Relaxed structures: amorphous Si50B37P13 oxide

A learned potential made each cell by melting and quenching, and DFT then relaxed it at 0 K.

A cell of the glass, with its volume free (B13O66P5Si17), relaxed in r2SCAN+rVV10:
101
Lattice="11.099 0 0 0 11.099 0 0 0 11.099" pbc="T T T"
O 5.293 6.772 0.089
O 7.68 8.622 0.177
Si 6.65 3.628 0.341
O 0.655 5.137 0.265
Si 10.178 2.411 0.754
O 0.696 2.527 0.779
Si 1.57 3.897 0.845
O 9.648 3.974 0.812
O 7.243 2.286 1.045
O 7.857 0.01 1.096
O 5.573 0.569 1.053
B 4.246 0.879 1.051
B 6.877 0.966 1.064
O 6.539 4.85 1.373
Si 5.483 6.066 1.523
Si 7.817 9.55 1.511
O 9.761 1.553 2.024
O 4.119 5.46 2.094
O 3.523 0.87 2.217
O 4.198 8.727 2.188
O 9.13 9.034 2.281
O 1.985 4.188 2.368
O 6.592 9.45 2.55
O 6.058 7.08 2.674
P 5.41 8.499 2.974
Si 2.93 5.254 3.156
O 0.094 10.715 3.231
Si 10.067 0.807 3.38
O 2.252 6.688 3.441
O 8.797 6.678 3.512
Si 9.47 8.178 3.606
O 10.688 4.945 3.697
O 11.031 7.899 3.652
B 1.331 10.494 3.716
Si 3.757 0.915 3.813
O 8.134 4.249 3.811
O 2.005 9.373 3.862
O 8.713 0.306 4.051
P 9.331 5.31 4.052
Si 1.438 7.84 4.176
O 2.014 0.629 4.262
O 3.986 2.404 4.296
O 10.882 1.872 4.362
O 4.704 10.923 4.369
O 5.373 8.622 4.504
O 3.419 4.658 4.577
O 8.918 8.962 4.91
B 3.758 3.471 5.143
B 7.824 4.447 5.176
B 5.345 9.924 5.248
P 0.999 1.548 5.258
Si 8.259 10.409 5.296
O 8.875 5.286 5.609
O 6.707 10.372 5.554
O 1.66 2.704 5.814
O 1.393 7.73 5.779
O 6.779 4.023 5.864
O 0.553 0.378 6.177
O 4.557 9.73 6.448
O 4.05 3.409 6.495
O 5.457 5.825 6.565
O 3.41 6.88 6.602
O 9.054 11.064 6.571
B 2.221 7.494 6.84
O 3.725 1.085 6.95
B 6.168 4.731 6.9
Si 10.423 0.319 7.314
B 4.514 6.499 7.303
B 3.819 2.384 7.378
Si 4.164 10.759 7.609
O 10.525 1.784 7.988
O 1.784 7.873 8.074
O 8.353 3.041 8.247
O 6.337 4.349 8.199
O 10.825 10.261 8.319
O 2.961 10.164 8.521
O 4.694 6.713 8.633
O 5.464 11.079 8.562
O 3.705 2.679 8.704
B 7.395 3.818 8.849
O 8.252 7.893 8.847
Si 9.722 2.697 9.056
Si 2.249 8.891 9.238
B 6.148 10.089 9.19
O 7.508 10.256 9.413
O 10.429 4.114 9.528
O 5.562 8.948 9.622
B 10.858 9.689 9.554
P 8.296 8.932 9.855
Si 4.71 7.622 9.96
O 0.939 9.329 10.095
O 7.574 4.036 10.185
Si 3.821 2.706 10.293
O 3.215 8.144 10.289
O 9.704 9.492 10.277
O 9.646 1.813 10.435
O 9.577 6.263 10.746
O 5.243 3.242 10.785
O 2.761 3.758 10.889
P 10.276 5.007 10.863
O 3.613 1.247 10.989

A cell of the glass, with its volume free (B13O66P5Si17), relaxed in r2SCAN+rVV10:
101
Lattice="11.1718 0 0 0 11.1718 0 0 0 11.1718" pbc="T T T"
O 7.481 10.158 0.003
O 10.106 2.552 0.159
O 10.384 10.853 0.231
B 7.566 0.33 0.272
O 10.221 6.724 0.335
B 11.159 3.437 0.394
O 7.524 5.68 0.39
O 4.248 10.731 0.75
B 7.587 4.406 0.877
O 1.53 9.061 1.167
O 6.842 0.873 1.3
O 0.831 3.189 1.412
B 10.517 0.297 1.475
O 3.004 1.7 1.768
Si 10.111 6.731 1.967
O 9.291 0.345 2.089
Si 3.836 0.351 2.092
O 0.47 0.721 2.055
O 2.828 5.158 2.113
O 7.376 4.115 2.213
Si 1.483 1.995 2.26
O 6.242 7.84 2.42
O 8.98 7.867 2.41
O 3.637 8.266 2.371
O 9.579 5.281 2.524
B 6.499 0.617 2.587
O 0.363 6.945 2.598
Si 2.28 9.135 2.619
O 5.202 0.573 2.961
O 2.812 10.625 2.963
B 8.793 0.217 3.329
Si 8.242 4.894 3.35
Si 4.845 7.741 3.263
Si 7.621 7.721 3.272
P 3.062 5.514 3.506
O 7.475 0.389 3.577
O 4.472 6.235 3.74
O 1.561 2.338 3.841
O 1.385 8.642 3.842
O 7.597 6.247 3.948
B 0.905 7.269 3.894
O 2.024 6.372 4.251
O 9.723 11.029 4.316
O 3.269 4.304 4.478
O 7.502 8.8 4.512
O 5.11 8.649 4.604
O 8.422 3.988 4.684
Si 2.597 2.908 4.928
O 11.056 7.057 4.968
O 3.853 1.891 5.083
B 6.28 9.102 5.129
O 10.729 3.38 5.461
P 9.963 10.544 5.734
O 6.103 2.243 5.822
O 10.739 9.262 5.769
P 9.388 3.707 5.893
B 10.51 7.838 5.871
B 4.777 1.953 6.073
O 6.229 9.832 6.291
O 10.772 0.496 6.405
O 2.019 3.157 6.414
O 8.685 10.424 6.484
O 8.626 2.523 6.598
O 9.274 4.889 6.917
O 9.716 7.466 6.925
Si 7.094 2.258 7.119
Si 7.301 10.416 7.341
O 4.44 1.759 7.379
O 1.757 0.017 7.616
P 0.463 0.662 7.741
B 1.699 2.802 7.658
O 7.076 0.775 7.784
O 0.434 2.192 7.921
Si 9.529 6.179 7.905
O 6.792 3.454 8.155
O 7.622 9.469 8.589
O 2.52 2.901 8.726
O 10.663 0.104 8.888
Si 3.919 2.087 8.87
O 10.819 6.111 8.875
O 8.274 6.284 8.903
B 5.912 3.918 9.114
O 5.987 5.211 9.546
O 4.944 3.1 9.606
O 3.8 0.718 9.653
O 5.374 9.923 9.658
O 0.454 9.317 9.992
Si 6.804 9.295 9.988
Si 7.139 6.222 10.062
O 3.018 9.202 10.16
O 6.677 7.736 10.334
Si 4.022 10.466 10.346
P 0.249 10.833 10.256
Si 0.111 6.081 10.44
O 1.403 0.507 10.527
O 1.468 6.986 10.54
O 8.32 1.16 10.658
O 0.199 4.509 10.762
Si 1.698 8.561 10.814
B 8.774 2.394 11.057
O 7.88 3.412 11.162
